Relaxed surfaces of V2O5 (P4/n)

Miller indices refer to the conventional cell with roughly a = 6.3 Å, c = 4.2 Å. A slab's termination, or an adsorbate's site, needn't be the most stable one. Unless it was free, the lattice is the bulk crystal's, which may come from another functional.

A (001) slab (30 O and 12 V atoms), relaxed in r2SCAN:
42
Lattice="6.3282 0 0 0 6.3282 0 0 0 29.3624" pbc="T T F"
O 4.746 4.746 7.296
V 4.746 4.746 8.851
O 5.032 0.23 9.273
O 4.46 2.934 9.273
O 0.23 4.46 9.273
O 2.934 5.032 9.273
V 4.746 1.582 10.257
V 1.582 4.746 10.257
O 3.363 1.299 11.226
O 6.129 1.865 11.226
O 1.865 3.363 11.226
O 1.299 6.129 11.226
V 1.582 1.582 11.7
O 4.746 4.746 11.7
O 1.582 1.582 13.281
V 4.746 4.746 13.28
O 5.02 0.219 13.696
O 4.472 2.945 13.696
O 0.219 4.472 13.696
O 2.945 5.02 13.696
V 4.746 1.582 14.681
V 1.582 4.746 14.681
O 3.383 1.308 15.666
O 6.109 1.856 15.666
O 1.856 3.383 15.666
O 1.308 6.109 15.666
V 1.582 1.582 16.083
O 4.746 4.746 16.081
O 1.582 1.582 17.662
V 4.746 4.746 17.663
O 5.029 0.199 18.137
O 4.463 2.965 18.137
O 0.199 4.463 18.137
O 2.965 5.029 18.137
V 4.746 1.582 19.105
V 1.582 4.746 19.105
O 3.394 1.296 20.09
O 6.098 1.868 20.09
O 1.868 3.394 20.09
O 1.296 6.098 20.09
V 1.582 1.582 20.512
O 1.582 1.582 22.066

A (102) slab (50 O and 20 V atoms), relaxed in r2SCAN:
70
Lattice="6.3282 0 0 0 13.4055 0 0 0 27.4922" pbc="T T F"
O 4.787 10.448 7.356
O 4.726 1.491 7.487
V 4.709 10.834 8.86
O 4.874 12.664 8.927
V 4.763 0.983 8.965
O 2.86 11.073 9.082
O 4.737 4.146 9.337
O 0.192 10.68 9.373
O 3.118 1.364 9.682
O 0.039 1.525 9.662
O 4.471 9.161 9.764
V 1.586 11.138 10.184
V 1.555 1.108 10.462
O 5.008 6.558 10.555
V 4.759 4.715 10.791
O 1.423 12.778 10.763
O 2.949 5.092 11.113
V 4.746 8.156 11.096
O 0.238 4.594 11.259
O 1.884 10.106 11.489
O 4.698 11.531 11.53
O 4.51 3.15 11.819
O 1.582 1.813 11.897
O 6.143 8.689 11.938
V 1.593 5.129 12.132
O 3.372 8.172 12.121
V 1.584 8.556 12.513
O 4.997 0.542 12.647
O 1.314 6.745 12.645
V 4.743 12.114 12.997
V 4.751 2.151 13.166
O 2.949 12.517 13.319
O 0.213 12.019 13.443
O 1.856 4.167 13.502
O 4.751 5.639 13.487
O 6.115 2.694 14.049
O 1.577 9.075 14.006
O 4.472 10.546 13.991
O 3.379 2.196 14.173
V 1.577 12.562 14.326
V 1.586 2.599 14.495
O 1.332 0.766 14.845
O 5.014 7.969 14.847
V 4.745 6.157 14.98
O 2.957 6.541 15.372
V 4.736 9.584 15.36
O 0.185 6.024 15.555
O 4.746 12.901 15.595
O 1.819 11.564 15.673
O 1.63 3.183 15.962
O 4.444 4.607 16.003
O 6.09 10.12 16.233
V 1.582 6.557 16.396
O 3.379 9.621 16.379
O 4.905 1.935 16.729
V 1.569 9.999 16.701
O 1.32 8.155 16.937
V 4.773 0.2 17.031
V 4.742 3.575 17.309
O 1.857 5.553 17.729
O 6.29 13.188 17.83
O 3.21 13.35 17.81
O 6.136 4.033 18.119
O 1.591 10.567 18.155
O 3.468 3.641 18.41
V 1.565 0.325 18.527
O 1.454 2.05 18.565
V 1.619 3.879 18.632
O 1.602 13.223 20.005
O 1.541 4.266 20.136
